Relaxed structures: Fm-3m Pt(111) on P63/mmc Os(0001)

7 cells of Pt(111) on 7 of Os(0001), with [1-32] along [5-4-10]; the film is strained by −1.9% and −1.9% in the plane and +2.8% along its normal. The learned potential PET-MAD placed the film on the substrate, for up to three pairs of terminations. DFT then relaxed up to 6 Å on each side of the interface, with the rest of the substrate held and the rest of the film rigid, and the same atoms of each slab alone.

The interface (Os42Pt42), relaxed in r2SCAN+rVV10:
84
Lattice="-1.3642 7.0887 0 -5.4569 -4.7258 0 0 0 38.4" pbc="T T F"
Os -5.454 -3.148 6.813
Os -4.089 -0.785 6.813
Os -1.361 -0.785 6.813
Os -5.454 1.578 6.813
Os -2.725 1.578 6.813
Os -4.089 3.941 6.813
Os -1.361 3.941 6.813
Os -5.454 -1.574 8.9
Os -2.725 -1.574 8.9
Os -4.09 0.789 8.9
Os -1.361 0.789 8.9
Os -5.454 3.152 8.9
Os -2.726 3.152 8.9
Os -1.361 5.515 8.9
Os -5.456 -3.15 11.08
Os -4.092 -0.787 11.08
Os -1.364 -0.787 11.08
Os -5.456 1.576 11.08
Os -2.728 1.576 11.08
Os -4.092 3.938 11.08
Os -1.364 3.938 11.08
Os -5.459 -1.567 13.266
Os -2.731 -1.574 13.266
Os -4.088 0.791 13.266
Os -1.364 0.791 13.272
Os -5.457 3.156 13.272
Os -2.727 3.155 13.265
Os -1.363 5.518 13.271
Os -5.461 -3.143 15.414
Os -4.091 -0.785 15.415
Os -1.363 -0.792 15.414
Os -5.448 1.583 15.41
Os -2.718 1.59 15.412
Os -4.083 3.93 15.409
Os -1.375 3.943 15.412
Os -5.451 -1.568 17.479
Os -2.732 -1.573 17.48
Os -4.089 0.787 17.475
Os -1.33 0.764 17.504
Os -5.491 3.137 17.499
Os -1.352 5.562 17.498
Os -2.723 3.151 17.577
Pt -6.783 2.388 19.812
Pt -2.124 1.713 19.874
Pt -4.248 3.429 19.857
Pt -1.702 4.394 19.863
Pt -5.015 -1.998 19.979
Pt -2.492 -0.964 19.976
Pt -4.648 0.699 19.982
Pt -4.425 -3.479 22.248
Pt -4.049 -0.758 22.317
Pt -1.506 0.278 22.254
Pt -6.219 0.927 22.25
Pt -3.659 1.946 22.257
Pt -1.125 2.956 22.261
Pt -3.272 4.643 22.255
Pt -3.445 -2.216 24.6
Pt -5.595 -0.518 24.601
Pt -3.051 0.495 24.601
Pt -0.515 1.506 24.593
Pt -5.203 2.173 24.588
Pt -2.666 3.192 24.575
Pt -2.283 5.898 24.591
Pt -4.998 -1.98 26.906
Pt -2.464 -0.967 26.906
Pt -4.608 0.721 26.906
Pt -2.074 1.734 26.906
Pt -6.752 2.409 26.906
Pt -4.218 3.421 26.906
Pt -1.685 4.434 26.906
Pt -4.411 -3.445 29.224
Pt -4.021 -0.744 29.224
Pt -1.487 0.268 29.224
Pt -6.165 0.944 29.224
Pt -3.631 1.956 29.224
Pt -1.098 2.969 29.224
Pt -3.241 4.657 29.224
Pt -3.439 -2.209 31.583
Pt -5.583 -0.521 31.583
Pt -3.05 0.492 31.583
Pt -0.516 1.504 31.583
Pt -5.194 2.179 31.583
Pt -2.66 3.192 31.583
Pt -2.27 5.893 31.583

The strained slab of Fm-3m Pt(111) alone (Pt42), relaxed in r2SCAN+rVV10:
42
Lattice="-1.3642 7.0887 0 -5.4569 -4.7258 0 0 0 25.6" pbc="T T F"
Pt -5.026 -1.993 7.001
Pt -2.492 -0.98 7.001
Pt -4.636 0.708 7.002
Pt -2.103 1.72 7.001
Pt -6.78 2.395 7.001
Pt -4.246 3.408 7.001
Pt -1.713 4.421 7.001
Pt -4.431 -3.457 9.337
Pt -4.041 -0.756 9.337
Pt -1.508 0.256 9.337
Pt -6.185 0.931 9.337
Pt -3.651 1.944 9.337
Pt -1.118 2.957 9.337
Pt -3.262 4.645 9.337
Pt -3.436 -2.211 11.65
Pt -5.58 -0.523 11.65
Pt -3.046 0.489 11.65
Pt -0.512 1.502 11.65
Pt -5.19 2.177 11.65
Pt -2.656 3.19 11.65
Pt -2.266 5.89 11.65
Pt -4.982 -1.983 13.956
Pt -2.449 -0.97 13.956
Pt -4.593 0.717 13.956
Pt -2.059 1.73 13.956
Pt -6.737 2.405 13.956
Pt -4.203 3.418 13.956
Pt -1.669 4.431 13.956
Pt -4.396 -3.448 16.273
Pt -4.006 -0.748 16.273
Pt -1.472 0.265 16.273
Pt -6.15 0.94 16.273
Pt -3.616 1.953 16.273
Pt -1.082 2.966 16.273
Pt -3.226 4.653 16.273
Pt -3.424 -2.212 18.632
Pt -5.568 -0.524 18.632
Pt -3.035 0.488 18.632
Pt -0.501 1.501 18.632
Pt -5.178 2.176 18.632
Pt -2.645 3.189 18.632
Pt -2.255 5.889 18.632
